Relaxed surfaces of S3Cu4I (P3m1)

Miller indices refer to the conventional cell with roughly a = 3.9 Å, c = 11.8 Å. A slab's termination, or an adsorbate's site, needn't be the most stable one. Unless it was free, the lattice is the bulk crystal's, which may come from another functional.

A (0001) slab (4 Cu, 1 I and 3 S atoms), relaxed in r2SCAN+rVV10 with the first 4 atoms held:
8
Lattice="3.818 0 0 -1.909 3.3065 0 0 0 23.5294" pbc="T T F"
I 0 2.204 5.908
Cu 1.909 1.102 7.252
Cu 0 2.204 9.414
S 1.909 1.102 9.494
Cu 1.909 1.102 11.781
S 0 0 12.472
S 0 0 14.644
Cu 0 2.204 14.822

A (0001) slab with CO added as an adsorbate (1 C, 12 Cu, 3 I, 1 O and 9 S atoms), relaxed in r2SCAN+rVV10 with the first 12 atoms held:
26
Lattice="0 6.613 0 -5.727 3.3065 0 0 0 23.5294" pbc="T T F"
I -3.818 2.204 5.908
I 0 2.204 5.908
I -1.909 5.511 5.908
Cu -1.909 1.102 7.252
Cu -3.818 4.409 7.252
Cu 0 4.409 7.252
Cu -3.818 2.204 9.414
Cu 0 2.204 9.414
Cu -1.909 5.511 9.414
S -1.909 1.102 9.494
S -3.818 4.409 9.494
S 0 4.409 9.494
Cu -3.8 4.381 11.786
Cu 0 4.41 11.786
Cu -1.927 7.687 11.786
S 0 0.001 12.459
S -1.893 3.28 12.461
S -3.834 6.586 12.461
S 0 0.017 14.606
S -1.88 3.275 14.609
S -3.847 6.581 14.609
Cu -1.909 5.496 14.784
Cu -3.818 8.802 14.784
Cu 0 2.188 15.379
C 0 2.164 17.198
O 0 2.136 18.335

A (0001) slab (12 Cu, 3 I and 9 S atoms), relaxed in r2SCAN+rVV10 with the first 12 atoms held:
24
Lattice="0 6.613 0 -5.727 3.3065 0 0 0 23.5294" pbc="T T F"
I -3.818 2.204 5.908
I 0 2.204 5.908
I -1.909 5.511 5.908
Cu -1.909 1.102 7.252
Cu -3.818 4.409 7.252
Cu 0 4.409 7.252
Cu -3.818 2.204 9.414
Cu 0 2.204 9.414
Cu -1.909 5.511 9.414
S -1.909 1.102 9.494
S -3.818 4.409 9.494
S 0 4.409 9.494
Cu -3.818 4.393 11.779
Cu 0 4.394 11.779
Cu -1.909 7.7 11.779
S -1.907 3.291 12.473
S -3.82 6.597 12.473
S 0 6.601 12.473
S -1.909 3.294 14.646
S -3.818 6.6 14.646
S 0 6.6 14.646
Cu 0 2.191 14.825
Cu -1.909 5.498 14.821
Cu -3.818 8.805 14.821

A (0001) slab (12 Cu, 3 I and 9 S atoms), relaxed in HSE06+D4 with the first 12 atoms held:
24
Lattice="0 6.613 0 -5.727 3.3065 0 0 0 23.5294" pbc="T T F"
I -3.818 2.204 5.908
I 0 2.204 5.908
I -1.909 5.511 5.908
Cu -1.909 1.102 7.252
Cu -3.818 4.409 7.252
Cu 0 4.409 7.252
Cu -3.818 2.204 9.414
Cu 0 2.204 9.414
Cu -1.909 5.511 9.414
S -1.909 1.102 9.494
S -3.818 4.409 9.494
S 0 4.409 9.494
Cu -1.909 1.102 11.785
Cu -3.818 4.409 11.785
Cu 0 4.409 11.785
S 0 0 12.482
S -1.909 3.306 12.482
S -3.818 6.613 12.482
S 0 0 14.589
S -1.909 3.306 14.589
S -3.818 6.613 14.589
Cu -3.818 2.204 14.803
Cu 0 2.204 14.803
Cu -1.909 5.511 14.803

A (0001) slab with CO added as an adsorbate (1 C, 12 Cu, 3 I, 1 O and 9 S atoms), relaxed in HSE06+D4 with the first 12 atoms held:
26
Lattice="0 6.613 0 -5.727 3.3065 0 0 0 23.5294" pbc="T T F"
I -3.818 2.204 5.908
I 0 2.204 5.908
I -1.909 5.511 5.908
Cu -1.909 1.102 7.252
Cu -3.818 4.409 7.252
Cu 0 4.409 7.252
Cu -3.818 2.204 9.414
Cu 0 2.204 9.414
Cu -1.909 5.511 9.414
S -1.909 1.102 9.494
S -3.818 4.409 9.494
S 0 4.409 9.494
Cu -3.799 4.385 11.791
Cu 0 4.418 11.791
Cu -1.928 7.692 11.791
S 0 0.011 12.475
S -1.889 3.283 12.474
S -3.838 6.59 12.474
S 0 0.024 14.569
S -1.879 3.279 14.568
S -3.848 6.586 14.568
Cu -1.909 5.501 14.797
Cu -3.818 8.808 14.797
Cu 0 2.194 15.336
C 0 2.18 17.183
O 0 2.166 18.312
